Relaxed structures from a DFT study of As on C's site at the quadruple Shockley stacking fault (4,4) on (0001) in SiC (P63mc); 4H polytype

They can include metastable forms, forms that only their symmetry keeps from distorting, and reference structures, such as a clean host or a free molecule. Many lattices were held, and may come from another functional. Learned potentials proposed many of the starting structures, and made any amorphous part.

A periodic cell with the fault and a point defect at one site (1 As, 143 C and 144 Si atoms, charge +1), relaxed in r2SCAN:
288
Lattice="9.2277 -5.3276 0 0 10.6552 0 0 0 30.1986" pbc="T T T"
Si 4.613 -2.664 -0.003
Si 7.689 -2.664 -0.002
Si 0 0 -0.002
Si 3.076 0 -0.002
Si 1.538 2.664 -0.002
Si 4.614 2.664 -0.002
Si 7.689 2.664 -0.002
Si 0 5.328 -0.003
Si 6.151 5.328 -0.002
Si 1.537 7.991 -0.002
C 4.613 -2.664 1.89
C 7.689 -2.663 1.891
C 0 0 1.891
C 3.076 0 1.891
C 6.152 0 1.888
C 1.538 2.664 1.891
C 4.614 2.664 1.89
C 7.689 2.663 1.891
C 0 5.327 1.89
C 3.076 5.328 1.888
C 6.151 5.328 1.891
C 1.538 7.991 1.891
Si 6.151 -3.551 2.508
Si 1.538 -0.888 2.508
Si 4.615 -0.887 2.507
Si 7.688 -0.887 2.507
Si 0 1.776 2.508
Si 3.077 1.776 2.508
Si 6.151 1.774 2.507
Si 1.539 4.441 2.507
Si 4.612 4.44 2.507
Si 7.689 4.439 2.508
Si 0 7.102 2.508
Si 3.076 7.102 2.507
C 6.15 -3.551 4.398
C 1.54 -0.889 4.398
C 4.617 -0.888 4.396
C 7.688 -0.886 4.396
C 0 1.778 4.398
C 3.077 1.776 4.398
C 6.151 1.773 4.396
C 1.54 4.442 4.396
C 4.611 4.44 4.396
C 7.688 4.438 4.398
C 0 7.102 4.398
C 3.077 7.1 4.396
Si 7.688 -4.439 5.016
Si 3.083 -1.78 5.013
Si 6.153 -1.776 5.024
Si 1.54 0.889 5.016
Si 4.614 0.886 5.024
Si 7.689 0.889 5.024
Si 6.144 3.547 5.013
Si 0 3.56 5.013
Si 3.075 3.552 5.024
Si 1.539 6.216 5.024
Si 4.614 6.214 5.024
Si 0 8.877 5.016
C 7.688 -4.439 6.914
C 3.092 -1.786 6.903
C 6.155 -1.776 6.923
C 1.54 0.888 6.914
C 4.612 0.885 6.924
C 7.688 0.89 6.923
C 6.135 3.542 6.904
C 0 3.57 6.903
C 3.073 3.552 6.923
C 1.54 6.218 6.923
C 4.615 6.212 6.924
C 0 8.877 6.914
Si 6.151 -3.552 7.54
Si 1.562 -0.902 7.496
Si 4.617 -0.891 7.54
Si 7.69 -0.884 7.54
Si 0 1.803 7.496
Si 3.077 1.776 7.54
Si 6.148 1.773 7.54
Si 1.538 4.444 7.54
Si 4.61 4.437 7.54
Si 7.665 4.425 7.496
Si 0 7.102 7.54
Si 3.079 7.101 7.54
C 6.149 -3.551 9.438
C 1.571 -0.908 9.383
C 4.616 -0.89 9.437
C 7.69 -0.886 9.437
C 0 1.813 9.383
C 3.078 1.776 9.438
C 6.149 1.774 9.437
C 1.537 4.442 9.437
C 4.612 4.437 9.437
C 7.657 4.42 9.383
C 0 7.1 9.438
C 3.078 7.102 9.437
Si 0 -0.001 9.756
Si 4.61 -2.663 10.067
Si 7.679 -2.658 10.057
Si 3.087 0.005 10.057
Si 6.152 -0.001 10.062
Si 1.549 2.67 10.057
Si 4.617 2.665 10.067
Si 7.689 2.65 10.057
Si 0 5.323 10.067
Si 3.076 5.327 10.062
Si 6.14 5.333 10.057
Si 1.538 7.978 10.057
C 4.607 -2.66 11.962
C 7.657 -2.612 11.962
C 3.138 0.002 11.962
C 6.152 -0.001 11.956
C 7.66 2.608 11.962
C 1.571 2.715 11.962
C 4.621 2.667 11.962
C 0 5.319 11.962
C 3.076 5.327 11.956
C 6.09 5.329 11.962
C 1.567 7.936 11.962
As 0 10.654 11.953
Si 3.079 -1.779 12.604
Si 6.122 -1.745 12.597
Si 7.677 0.846 12.597
Si 4.656 0.897 12.597
Si 6.148 3.549 12.604
Si 0 3.555 12.604
Si 3.105 3.583 12.597
Si 1.55 6.174 12.597
Si 4.571 6.224 12.597
Si 7.444 -4.299 12.698
Si 1.783 1.029 12.697
Si -0.001 8.595 12.698
C 7.656 -4.421 14.536
C 3.075 -1.776 14.486
C 6.143 -1.773 14.486
C 1.571 0.906 14.536
C 4.621 0.893 14.486
C 7.691 0.878 14.486
C 0 3.55 14.486
C 3.084 3.555 14.486
C 6.152 3.552 14.486
C 1.536 6.205 14.486
C 4.606 6.221 14.486
C 0 8.84 14.536
Si 4.612 -0.882 15.128
Si 7.684 -0.894 15.128
Si 0 1.786 15.133
Si 6.159 1.773 15.128
Si 1.543 4.434 15.128
Si 4.615 4.446 15.128
Si 7.68 4.433 15.133
Si 3.068 7.101 15.128
Si 1.547 9.761 15.133
Si 6.122 -3.535 15.163
Si 3.105 1.792 15.163
Si 0 7.069 15.163
C 6.139 -3.546 17.034
C 4.611 -0.885 17.015
C 7.687 -0.893 17.014
C -0.001 1.774 17.015
C 3.087 1.782 17.034
C 6.156 1.775 17.014
C 1.54 4.435 17.014
C 4.616 4.443 17.015
C 7.69 4.439 17.015
C -0.001 7.089 17.034
C 3.071 7.103 17.014
C 1.537 9.767 17.015
Si 3.075 -1.776 17.646
Si 1.54 0.889 17.647
Si 0 3.55 17.646
Si 6.152 3.551 17.646
Si 7.687 6.216 17.647
Si -0.001 8.875 17.647
Si 6.147 -1.772 17.653
Si 4.62 0.889 17.653
Si 7.687 0.881 17.653
Si 3.08 3.556 17.653
Si 1.54 6.209 17.653
Si 4.607 6.216 17.653
C 7.689 -4.44 19.524
C 6.15 -1.774 19.529
C 1.538 0.887 19.524
C 4.616 0.887 19.53
C 7.687 0.885 19.529
C -0.001 3.551 19.524
C 3.076 3.554 19.529
C 6.152 3.551 19.524
C 1.539 6.213 19.529
C 4.61 6.214 19.529
C -0.001 8.878 19.524
C 3.075 8.879 19.524
Si 4.612 -2.664 20.157
Si 7.689 -2.664 20.155
Si -0.001 -0.001 20.154
Si 3.076 -0.001 20.155
Si 6.151 -0.001 20.162
Si 1.538 2.664 20.155
Si 4.614 2.664 20.157
Si 7.689 2.663 20.155
Si -0.001 5.326 20.157
Si 3.075 5.327 20.162
Si 6.151 5.327 20.155
Si 1.537 7.99 20.155
C 4.613 -2.664 22.036
C 7.689 -2.664 22.035
C -0.001 0 22.035
C 3.075 0 22.035
C 6.151 0 22.04
C 1.537 2.663 22.035
C 4.614 2.664 22.036
C 7.689 2.663 22.035
C -0.001 5.326 22.036
C 3.075 5.327 22.04
C 6.151 5.327 22.035
C 1.537 7.991 22.035
Si 6.151 -3.552 22.663
Si 1.537 -0.888 22.662
Si 4.613 -0.888 22.664
Si 7.689 -0.889 22.664
Si -0.001 1.775 22.662
Si 3.076 1.776 22.663
Si 6.152 1.776 22.664
Si 1.537 4.439 22.664
Si 4.614 4.439 22.664
Si 7.689 4.439 22.662
Si -0.001 7.103 22.663
Si 3.075 7.103 22.664
C 6.151 -3.552 24.544
C 1.537 -0.888 24.544
C 4.613 -0.888 24.545
C 7.689 -0.888 24.545
C 0 1.776 24.544
C 3.076 1.776 24.544
C 6.152 1.776 24.545
C 1.537 4.439 24.545
C 4.614 4.44 24.545
C 7.689 4.44 24.544
C -0.001 7.103 24.544
C 3.075 7.104 24.545
Si 7.689 -4.44 25.174
Si 3.075 -1.776 25.175
Si 6.151 -1.776 25.175
Si 1.538 0.888 25.174
Si 4.613 0.888 25.175
Si 7.689 0.888 25.174
Si -0.001 3.551 25.175
Si 3.076 3.552 25.175
Si 6.152 3.552 25.175
Si 1.537 6.215 25.174
Si 4.613 6.216 25.175
Si -0.001 8.879 25.174
C 7.689 -4.439 27.063
C 3.075 -1.776 27.063
C 6.151 -1.776 27.063
C 1.537 0.888 27.063
C 4.613 0.888 27.063
C 7.689 0.888 27.063
C 0 3.551 27.063
C 3.076 3.552 27.063
C 6.152 3.552 27.064
C 1.537 6.215 27.063
C 4.613 6.216 27.063
C -0.001 8.879 27.063
Si 6.151 -3.552 27.685
Si 1.537 -0.888 27.685
Si 4.613 -0.888 27.685
Si 7.689 -0.888 27.685
Si -0.001 1.776 27.685
Si 3.076 1.776 27.685
Si 6.152 1.776 27.685
Si 1.537 4.44 27.685
Si 4.614 4.44 27.685
Si 7.689 4.44 27.685
Si -0.001 7.103 27.685
Si 3.075 7.104 27.685
C 6.151 -3.552 29.57
C 1.538 -0.888 29.57
C 4.613 -0.888 29.569
C 7.689 -0.888 29.569
C 0 1.776 29.57
C 3.076 1.776 29.57
C 6.152 1.776 29.569
C 1.538 4.44 29.569
C 4.614 4.44 29.569
C 7.689 4.44 29.57
C 0 7.103 29.57
C 3.075 7.104 29.569
Si 6.151 0 30.195
Si 3.076 5.328 30.195

A periodic cell with the fault and a point defect at one site (1 As, 143 C and 144 Si atoms, charge +1), relaxed in r2SCAN:
288
Lattice="9.2277 -5.3276 0 0 10.6552 0 0 0 30.1986" pbc="T T T"
Si 7.648 -2.656 0.014
Si 6.155 -0.001 0.027
Si 9.201 0.033 0.014
Si 7.732 2.671 0.014
Si 3.076 5.331 0.027
Si 9.225 5.327 0.027
Si 6.179 5.361 0.014
Si 1.523 7.952 0.014
Si 4.629 7.952 0.014
Si 3.076 -0.279 0.112
Si 1.297 2.803 0.112
Si 4.855 2.803 0.111
C 7.682 -2.661 1.909
C 0.005 0.003 1.917
C 6.147 0.003 1.917
C 9.222 0.006 1.909
C 7.698 2.667 1.909
C 3.076 5.322 1.917
C 6.159 5.334 1.909
C 1.536 7.983 1.909
C 4.616 7.983 1.909
C 3.076 -0.039 1.956
C 1.504 2.684 1.956
C 4.648 2.684 1.956
Si 6.152 -3.551 2.549
Si 7.688 -0.886 2.546
Si 3.076 1.776 2.531
Si 7.692 4.441 2.546
Si 0 7.104 2.549
Si 3.076 7.101 2.546
Si 9.206 -3.554 2.568
Si 4.628 -0.905 2.568
Si 6.174 1.773 2.568
Si 1.53 4.46 2.568
Si 4.623 4.46 2.568
Si 1.525 9.75 2.568
C 6.152 -3.551 4.428
C 9.221 -3.554 4.437
C 4.62 -0.893 4.437
C 7.691 -0.888 4.426
C 3.076 1.776 4.412
C 6.16 1.774 4.437
C 1.537 4.447 4.437
C 4.616 4.447 4.437
C 7.689 4.439 4.426
C 0 7.104 4.428
C 3.076 7.105 4.426
C 1.533 9.762 4.437
Si 6.157 -1.778 5.07
Si 9.227 -1.775 5.068
Si 1.537 0.887 5.063
Si 4.616 0.887 5.062
Si 7.695 0.885 5.07
Si 9.223 3.55 5.07
Si 3.076 3.553 5.062
Si 6.154 3.553 5.068
Si 1.539 6.221 5.07
Si 4.614 6.221 5.07
Si 7.686 6.213 5.07
Si 3.076 8.878 5.068
C 1.54 0.889 6.947
C 4.614 0.889 6.947
C 3.077 3.551 6.947
C 3.077 -1.776 6.951
C 6.155 -1.777 6.952
C 7.692 0.886 6.952
C 0 3.552 6.951
C 6.153 3.552 6.951
C 9.226 3.551 6.952
C 1.539 6.218 6.952
C 4.614 6.218 6.952
C 7.688 6.214 6.952
Si 6.152 -3.552 7.582
Si 1.538 -0.888 7.577
Si 4.615 -0.888 7.577
Si 7.691 -0.888 7.581
Si 0 1.775 7.577
Si 3.077 1.776 7.577
Si 6.153 1.775 7.577
Si 1.539 4.44 7.577
Si 4.614 4.44 7.577
Si 7.689 4.439 7.581
Si 0.001 7.104 7.581
Si 3.077 7.105 7.581
C 6.153 -3.552 9.46
C 1.538 -0.888 9.456
C 4.615 -0.888 9.456
C 7.691 -0.888 9.459
C 0.001 1.775 9.456
C 3.077 1.776 9.456
C 6.152 1.775 9.456
C 1.539 4.439 9.456
C 4.614 4.44 9.456
C 7.69 4.439 9.459
C 0.001 7.103 9.46
C 3.077 7.104 9.459
Si 4.614 -2.663 10.086
Si 7.691 -2.664 10.086
Si 0.001 0 10.085
Si 3.077 0 10.085
Si 6.153 0 10.085
Si 1.539 2.664 10.084
Si 4.615 2.664 10.085
Si 7.69 2.663 10.086
Si 0.001 5.327 10.086
Si 3.077 5.328 10.085
Si 6.152 5.327 10.086
Si 1.539 7.992 10.086
C 4.615 -2.664 11.968
C 7.691 -2.664 11.968
C 0.001 0 11.967
C 3.077 0 11.967
C 6.153 0 11.967
C 1.539 2.663 11.966
C 4.615 2.663 11.967
C 7.69 2.663 11.968
C 0.001 5.327 11.968
C 3.077 5.327 11.967
C 6.152 5.327 11.968
C 1.539 7.991 11.968
Si 7.691 -4.44 12.592
Si 3.077 -1.776 12.592
Si 6.153 -1.776 12.592
Si 1.539 0.888 12.592
Si 4.615 0.888 12.592
Si 7.691 0.887 12.592
Si 0.001 3.551 12.592
Si 3.077 3.551 12.592
Si 6.152 3.551 12.592
Si 1.539 6.215 12.592
Si 4.615 6.215 12.592
Si 0.001 8.879 12.592
C 7.691 -4.44 14.476
C 3.077 -1.776 14.476
C 6.153 -1.776 14.475
C 1.539 0.888 14.475
C 4.615 0.888 14.475
C 7.691 0.888 14.476
C 0.001 3.551 14.476
C 3.077 3.551 14.475
C 6.153 3.551 14.476
C 1.539 6.215 14.475
C 4.615 6.215 14.476
C 0.001 8.879 14.475
Si 6.153 -3.552 15.103
Si 1.539 -0.888 15.103
Si 4.615 -0.888 15.103
Si 7.691 -0.888 15.104
Si 0.001 1.775 15.103
Si 3.077 1.776 15.103
Si 6.153 1.775 15.104
Si 1.539 4.439 15.103
Si 4.614 4.439 15.103
Si 7.691 4.439 15.103
Si 0.001 7.103 15.103
Si 3.077 7.103 15.104
C 6.152 -3.552 16.994
C 1.539 -0.888 16.994
C 4.614 -0.888 16.994
C 7.691 -0.888 16.995
C 0.001 1.776 16.994
C 3.076 1.776 16.994
C 6.152 1.776 16.994
C 1.539 4.44 16.994
C 4.614 4.44 16.994
C 7.69 4.44 16.994
C 0.001 7.104 16.994
C 3.077 7.104 16.995
Si 7.691 -4.44 17.613
Si 3.077 -1.776 17.614
Si 6.152 -1.776 17.613
Si 1.539 0.888 17.614
Si 4.614 0.888 17.614
Si 7.69 0.888 17.613
Si 0.001 3.552 17.614
Si 3.077 3.552 17.614
Si 6.152 3.552 17.614
Si 1.539 6.215 17.613
Si 4.615 6.215 17.613
Si 0.001 8.879 17.613
C 7.69 -4.439 19.501
C 3.076 -1.776 19.502
C 6.151 -1.775 19.501
C 1.538 0.888 19.502
C 4.614 0.888 19.502
C 7.69 0.889 19.501
C 0 3.552 19.502
C 3.076 3.552 19.502
C 6.152 3.552 19.502
C 1.538 6.215 19.501
C 4.614 6.215 19.501
C 0.001 8.88 19.501
Si 4.614 -2.665 20.121
Si 7.689 -2.663 20.121
Si 0 0 20.121
Si 3.076 0.001 20.121
Si 6.152 0 20.122
Si 9.227 0.001 20.121
Si 1.538 2.664 20.121
Si 4.614 2.664 20.121
Si 7.691 2.665 20.121
Si 3.076 5.328 20.122
Si 6.153 5.329 20.121
Si 1.538 7.99 20.121
C 7.686 -2.661 22.011
C 0 0.001 22.012
C 3.076 0 22.013
C 6.152 0 22.012
C 9.224 0.002 22.011
C 1.537 2.665 22.013
C 4.614 2.665 22.013
C 7.693 2.666 22.011
C 3.076 5.328 22.012
C 6.155 5.33 22.011
C 1.538 7.988 22.011
C 4.614 7.988 22.011
Si 6.152 -3.551 22.633
Si 9.222 -3.549 22.624
Si 4.614 -0.893 22.624
Si 7.689 -0.887 22.633
Si 3.076 1.776 22.628
Si 6.157 1.779 22.624
Si 1.533 4.444 22.624
Si 4.618 4.444 22.624
Si 7.69 4.441 22.632
Si 0 7.104 22.633
Si 3.076 7.103 22.632
Si 1.537 9.762 22.624
C 6.151 -3.551 24.528
C 9.216 -3.547 24.512
C 4.615 -0.9 24.513
C 7.689 -0.887 24.527
C 3.076 1.776 24.532
C 6.163 1.781 24.512
C 1.528 4.448 24.513
C 4.623 4.448 24.513
C 7.69 4.441 24.527
C 0 7.104 24.527
C 3.076 7.103 24.527
C 1.536 9.756 24.513
Si 9.226 -1.774 25.149
Si 1.508 0.872 25.108
Si 4.643 0.872 25.108
Si 3.076 3.586 25.108
Si 6.153 3.553 25.149
Si 3.076 8.878 25.149
Si 6.154 -1.778 25.152
Si 7.693 0.888 25.152
Si 9.225 3.549 25.152
Si 1.536 6.22 25.152
Si 4.615 6.22 25.152
Si 7.686 6.215 25.152
C 1.502 0.868 26.997
C 4.65 0.868 26.997
C 3.076 3.594 26.997
C 6.153 -1.777 27.053
C 9.225 -1.774 27.053
C 7.692 0.888 27.053
C 6.154 3.554 27.053
C 9.226 3.551 27.053
C 1.537 6.218 27.053
C 4.614 6.218 27.053
C 7.687 6.216 27.053
C 3.076 8.877 27.053
Si 3.076 1.776 27.336
Si 6.151 -3.551 27.675
Si 9.216 -3.545 27.672
Si 4.614 -0.9 27.671
Si 7.685 -0.885 27.681
Si 6.163 1.782 27.672
Si 1.527 4.447 27.672
Si 4.624 4.447 27.671
Si 7.694 4.443 27.681
Si 0 7.104 27.675
Si 3.076 7.099 27.681
Si 1.537 9.755 27.672
As 3.076 1.776 29.537
C 6.152 -3.551 29.565
C 9.166 -3.55 29.574
C 4.643 -0.942 29.574
C 7.683 -0.883 29.576
C 6.213 1.778 29.574
C 7.697 4.444 29.576
C 1.506 4.492 29.574
C 4.646 4.492 29.574
C 0 7.104 29.565
C 3.076 7.095 29.576
C 1.509 9.714 29.574

A periodic cell with the fault and a point defect at one site (1 As, 143 C and 144 Si atoms, charge +1), relaxed in r2SCAN:
288
Lattice="9.2277 -5.3276 0 0 10.6552 0 0 0 30.1986" pbc="T T T"
Si 4.617 -2.666 0
Si 4.609 2.662 0
Si 0 5.333 0
C 4.623 -2.669 1.9
C 7.665 -2.607 1.899
As 0 0 1.893
C 3.137 -0.006 1.9
C 6.151 0 1.894
C 7.653 2.615 1.899
C 1.562 2.721 1.899
C 4.604 2.659 1.9
C 0 5.339 1.9
C 3.075 5.328 1.894
C 6.091 5.321 1.899
C 1.574 7.943 1.899
Si 6.152 -3.551 2.537
Si 4.656 -0.899 2.534
Si 7.678 -0.845 2.533
Si 6.12 1.745 2.533
Si 3.076 1.777 2.537
Si 4.571 4.429 2.533
Si 1.549 4.483 2.533
Si 0 7.104 2.537
Si 3.107 7.073 2.534
Si 1.784 -1.03 2.638
Si 0 2.061 2.638
Si 7.443 4.298 2.638
C 6.154 -3.552 4.42
C 4.622 -0.894 4.423
C 7.691 -0.877 4.422
C 3.074 1.775 4.419
C 6.142 1.772 4.422
C 4.605 4.434 4.422
C 1.537 4.45 4.423
C 0 7.106 4.419
C 3.085 7.1 4.423
C 1.571 -0.907 4.475
C 0 1.815 4.474
C 7.656 4.421 4.475
Si 7.68 -4.433 5.071
Si 3.106 -1.793 5.101
Si 6.159 -1.774 5.064
Si 1.548 0.894 5.071
Si 4.611 0.881 5.064
Si 7.685 0.894 5.064
Si 6.121 3.535 5.1
Si 0 3.588 5.1
Si 3.068 3.554 5.064
Si 1.543 6.222 5.064
Si 4.616 6.209 5.064
Si 0 8.868 5.071
C 7.69 -4.44 6.952
C 3.088 -1.782 6.971
C 6.157 -1.776 6.95
C 1.538 0.888 6.952
C 4.611 0.884 6.95
C 7.688 0.893 6.95
C 6.14 3.545 6.971
C 0 3.566 6.971
C 3.071 3.552 6.95
C 1.54 6.22 6.95
C 4.617 6.212 6.95
C 0 8.88 6.952
Si 6.152 -3.551 7.582
Si 1.541 -0.889 7.584
Si 4.621 -0.889 7.59
Si 7.687 -0.881 7.59
Si 0 1.779 7.584
Si 3.076 1.776 7.582
Si 6.148 1.771 7.59
Si 1.541 4.447 7.589
Si 4.607 4.439 7.59
Si 7.687 4.438 7.584
Si 0 7.104 7.582
Si 3.081 7.098 7.59
C 6.153 -3.551 9.46
C 1.539 -0.888 9.461
C 4.617 -0.887 9.466
C 7.689 -0.885 9.466
C 0.001 1.777 9.461
C 3.076 1.776 9.46
C 6.151 1.773 9.466
C 1.54 4.442 9.466
C 4.612 4.44 9.466
C 7.69 4.44 9.461
C 0.001 7.104 9.46
C 3.078 7.101 9.466
Si 4.615 -2.664 10.093
Si 7.69 -2.663 10.092
Si 0.001 0 10.091
Si 3.077 0 10.092
Si 6.152 0 10.098
Si 1.539 2.665 10.092
Si 4.614 2.664 10.093
Si 7.69 2.664 10.092
Si 0.001 5.329 10.093
Si 3.077 5.328 10.098
Si 6.152 5.328 10.092
Si 1.539 7.991 10.092
C 4.615 -2.664 11.973
C 7.691 -2.664 11.971
C 0.001 0 11.971
C 3.077 0 11.972
C 6.153 0 11.976
C 1.539 2.664 11.971
C 4.614 2.664 11.973
C 7.691 2.664 11.971
C 0.001 5.329 11.973
C 3.077 5.328 11.976
C 6.153 5.328 11.971
C 1.539 7.992 11.972
Si 7.691 -4.439 12.599
Si 3.077 -1.776 12.599
Si 6.153 -1.776 12.601
Si 1.539 0.888 12.599
Si 4.614 0.888 12.601
Si 7.691 0.889 12.601
Si 0.001 3.552 12.599
Si 3.077 3.552 12.601
Si 6.153 3.552 12.599
Si 1.539 6.216 12.601
Si 4.615 6.216 12.601
Si 0.001 8.88 12.599
C 7.691 -4.44 14.48
C 3.077 -1.776 14.48
C 6.153 -1.776 14.481
C 1.539 0.888 14.48
C 4.615 0.888 14.481
C 7.691 0.889 14.481
C 0.001 3.552 14.48
C 3.077 3.552 14.481
C 6.153 3.552 14.48
C 1.539 6.216 14.481
C 4.616 6.216 14.481
C 0.001 8.88 14.48
Si 6.153 -3.552 15.111
Si 1.539 -0.888 15.11
Si 4.615 -0.888 15.111
Si 7.691 -0.888 15.111
Si 0.001 1.776 15.11
Si 3.077 1.776 15.111
Si 6.153 1.776 15.111
Si 1.539 4.44 15.111
Si 4.615 4.44 15.111
Si 7.691 4.44 15.11
Si 0.001 7.104 15.111
Si 3.077 7.104 15.111
C 6.153 -3.552 17
C 1.539 -0.888 16.999
C 4.615 -0.888 17
C 7.691 -0.888 16.999
C 0.001 1.776 16.999
C 3.077 1.776 17
C 6.153 1.776 17
C 1.539 4.44 16.999
C 4.615 4.44 17
C 7.691 4.44 16.999
C 0.001 7.104 17
C 3.077 7.104 17
Si 7.691 -4.44 17.622
Si 3.077 -1.776 17.622
Si 6.153 -1.776 17.621
Si 1.539 0.888 17.622
Si 4.615 0.888 17.621
Si 7.691 0.888 17.621
Si 0.001 3.552 17.621
Si 3.077 3.552 17.621
Si 6.153 3.552 17.622
Si 1.539 6.216 17.621
Si 4.615 6.216 17.621
Si 0.001 8.88 17.622
C 7.691 -4.44 19.507
C 3.077 -1.776 19.507
C 6.153 -1.776 19.506
C 1.539 0.888 19.507
C 4.615 0.888 19.506
C 7.691 0.888 19.506
C 0.001 3.551 19.507
C 3.077 3.552 19.506
C 6.153 3.552 19.507
C 1.539 6.216 19.506
C 4.615 6.216 19.506
C 0.001 8.879 19.507
Si 4.615 -2.664 20.129
Si 7.69 -2.664 20.129
Si 0.001 0 20.129
Si 3.077 0 20.129
Si 6.153 0 20.127
Si 1.539 2.664 20.129
Si 4.615 2.664 20.128
Si 7.691 2.663 20.129
Si 0.001 5.327 20.128
Si 3.077 5.328 20.127
Si 6.153 5.328 20.129
Si 1.539 7.991 20.129
C 4.614 -2.663 22.017
C 7.69 -2.663 22.017
C 0.001 0 22.018
C 3.077 0 22.017
C 6.152 0 22.014
C 1.539 2.664 22.017
C 4.615 2.664 22.017
C 7.69 2.663 22.017
C 0.001 5.327 22.017
C 3.077 5.328 22.014
C 6.152 5.328 22.017
C 1.538 7.991 22.017
Si 6.151 -3.551 22.636
Si 1.539 -0.888 22.636
Si 4.616 -0.887 22.635
Si 7.689 -0.887 22.635
Si 0.001 1.777 22.635
Si 3.078 1.777 22.636
Si 6.152 1.774 22.635
Si 1.54 4.441 22.635
Si 4.613 4.44 22.635
Si 7.69 4.439 22.635
Si 0.001 7.102 22.636
Si 3.077 7.102 22.635
C 6.15 -3.551 24.526
C 1.54 -0.889 24.525
C 4.617 -0.887 24.525
C 7.688 -0.885 24.525
C 0 1.779 24.525
C 3.078 1.777 24.526
C 6.151 1.773 24.525
C 1.54 4.443 24.525
C 4.61 4.44 24.525
C 7.688 4.439 24.525
C 0 7.102 24.526
C 3.077 7.1 24.525
Si 7.687 -4.438 25.143
Si 3.084 -1.78 25.14
Si 1.54 0.89 25.143
Si 6.144 3.547 25.14
Si 0 3.561 25.14
Si 0 8.877 25.143
Si 6.153 -1.776 25.152
Si 4.613 0.887 25.153
Si 7.689 0.889 25.153
Si 3.074 3.552 25.153
Si 1.539 6.217 25.153
Si 4.615 6.214 25.153
C 7.688 -4.438 27.039
C 3.093 -1.786 27.031
C 1.539 0.889 27.039
C 6.134 3.542 27.031
C 0 3.572 27.031
C 0 8.878 27.039
C 6.156 -1.777 27.053
C 4.61 0.885 27.053
C 7.688 0.893 27.053
C 3.071 3.551 27.053
C 1.539 6.22 27.053
C 4.616 6.213 27.053
Si 1.561 -0.901 27.62
Si 0 1.803 27.621
Si 7.666 4.426 27.62
Si 6.153 -3.553 27.671
Si 4.618 -0.891 27.668
Si 7.69 -0.882 27.668
Si 3.074 1.775 27.671
Si 6.146 1.774 27.668
Si 1.537 4.446 27.668
Si 4.609 4.437 27.668
Si 0 7.106 27.671
Si 3.081 7.101 27.668
C 1.57 -0.906 29.504
C 0 1.814 29.504
C 7.657 4.422 29.504
C 6.156 -3.554 29.573
C 4.618 -0.893 29.563
C 7.692 -0.881 29.563
C 3.071 1.774 29.573
C 6.145 1.775 29.563
C 1.535 4.447 29.563
C 4.609 4.435 29.563
C 0 7.11 29.573
C 3.082 7.103 29.563
Si 0 0.001 29.885
Si 7.689 -2.652 30.188
Si 3.086 -0.005 30.188
Si 6.151 0.001 30.193
Si 1.537 2.676 30.188
Si 7.679 2.659 30.188
Si 3.075 5.328 30.193
Si 6.141 5.322 30.188
Si 1.548 7.986 30.188
